Relaxed structures: In0.5625Ga0.4375As/In0.5625Al0.4375P on InP(001)

Each layer is strained to the substrate's lattice, and an alloy is one quasirandom cell.

A superlattice of the two layers (Al11As24Ga11In26P24), relaxed in r2SCAN:
96
Lattice="8.3226 0 0 0 8.3226 0 0 0 34.1612" pbc="T T T"
In 8.291 4.193 0.737
Ga 4.202 4.198 0.759
In 4.197 8.291 0.808
In 8.282 8.281 0.756
As 2.173 4.241 2.159
As 6.159 4.181 2.268
As 2.066 8.231 2.314
As 6.254 8.318 2.425
In 2.092 2.13 3.715
Ga 6.229 2.142 3.704
Ga 2.095 6.18 3.668
Ga 6.23 6.194 3.707
As 0.006 6.138 5.045
As 4.156 6.152 5.065
As 4.273 2.175 5.179
As 8.211 2.185 5.158
Ga 4.195 4.202 6.57
Ga 8.288 4.2 6.565
In 4.196 8.288 6.59
In 8.282 8.287 6.588
As 2.08 4.168 7.884
As 6.243 4.269 8
As 2.088 0.009 8.097
As 6.228 8.219 8.212
In 6.227 2.143 9.578
In 2.103 2.155 9.572
In 2.101 6.183 9.568
Ga 6.232 6.181 9.569
As 8.219 6.218 10.998
As 0.006 2.088 11.117
As 4.274 6.124 11.07
As 4.163 2.203 11.19
Ga 4.207 4.202 12.62
In 8.292 4.193 12.635
In 4.198 8.289 12.577
In 8.279 8.277 12.623
As 2.188 4.272 14.038
As 2.102 8.207 14.125
As 6.21 0.009 14.241
As 6.147 4.158 14.154
In 2.122 2.104 15.531
Ga 2.13 6.212 15.547
Ga 6.201 6.219 15.544
Ga 6.192 2.108 15.581
As 8.316 6.233 16.833
As 8.233 2.077 16.942
As 4.177 6.152 16.977
As 4.243 2.166 17.085
Al 4.193 4.193 18.485
In 8.288 4.194 18.456
In 4.194 8.285 18.519
In 8.284 8.279 18.48
P 2.174 4.259 19.778
P 6.147 4.178 19.889
P 2.069 8.225 19.938
P 6.249 8.313 20.048
In 2.092 2.132 21.226
Al 6.227 2.133 21.21
Al 2.094 6.189 21.186
Al 6.227 6.194 21.216
P 0.001 6.122 22.439
P 4.157 6.137 22.462
P 4.279 2.18 22.58
P 8.203 2.19 22.556
Al 4.192 4.195 23.868
Al 8.289 4.193 23.861
In 4.195 8.284 23.878
In 8.281 8.283 23.874
P 2.078 4.162 25.068
P 6.242 4.28 25.184
P 2.085 0.004 25.278
P 6.229 8.216 25.396
In 2.096 6.183 26.647
In 2.097 2.145 26.652
In 6.227 2.143 26.656
Al 6.23 6.189 26.65
P 4.276 6.114 28.043
P 8.211 6.221 27.975
P 0.002 2.089 28.095
P 4.16 2.2 28.161
In 4.195 8.284 29.448
Al 4.196 4.194 29.484
In 8.285 4.194 29.508
In 8.28 8.279 29.497
P 2.189 4.283 30.802
P 6.13 4.159 30.92
P 2.103 8.205 30.896
P 6.209 0.004 31.015
In 2.122 2.111 32.188
Al 6.2 2.109 32.225
Al 2.123 6.214 32.201
Al 6.205 6.216 32.196
P 8.313 6.233 33.369
P 8.225 2.08 33.482
P 4.179 6.159 33.512
P 4.259 2.17 33.623
